Relaxed structures: Cmc21 Si2N2O(110) on R-3c TeO3(01-12)

1 cell of Si2N2O(110) on 1 of TeO3(01-12), with [001] along [2-1-10]; the film is strained by +0.7% and −0.7% in the plane and +0.0% along its normal. The learned potential PET-MAD placed the film on the substrate, for up to three pairs of terminations. DFT then relaxed up to 6 Å on each side of the interface, with the rest of the substrate held and the rest of the film rigid, and the same atoms of each slab alone.

The strained slab of Cmc21 Si2N2O(110) alone (16 N, 8 O and 16 Si atoms), relaxed in r2SCAN+rVV10:
40
Lattice="4.883 0 0 0 5.1811 0 0 0 30.24" pbc="T T F"
N 0.494 4.213 6.569
Si 3.87 4.564 6.971
O 3.281 0.861 7.084
N 2.908 3.409 7.701
Si 1.208 3.634 7.955
Si 3.676 1.969 8.245
N 0.479 2.141 8.523
O 1.037 4.699 9.209
Si 1.241 1.066 9.652
N 2.926 1.467 9.709
N 0.482 1.262 11.188
Si 3.685 1.633 11.253
O 3.423 3.142 11.782
N 2.921 0.544 12.353
Si 1.241 0.77 12.66
Si 3.68 4.283 12.908
N 0.477 4.511 13.217
O 0.982 1.91 13.786
Si 1.241 3.421 14.317
N 2.922 3.792 14.381
N 0.481 3.575 15.855
Si 3.682 3.946 15.918
O 3.423 0.275 16.45
N 2.921 2.858 17.021
Si 1.241 3.084 17.328
Si 3.68 1.415 17.576
N 0.477 1.643 17.885
O 0.982 4.223 18.454
Si 1.243 0.554 18.981
N 2.922 0.919 19.044
N 0.484 0.722 20.521
Si 3.683 1.115 20.579
O 3.468 2.659 21.026
N 2.922 0.038 21.703
Si 1.236 0.214 21.984
Si 3.652 3.731 22.272
N 0.468 3.953 22.517
O 0.846 1.326 23.144
Si 1.433 2.806 23.254
N 2.94 3.155 23.665
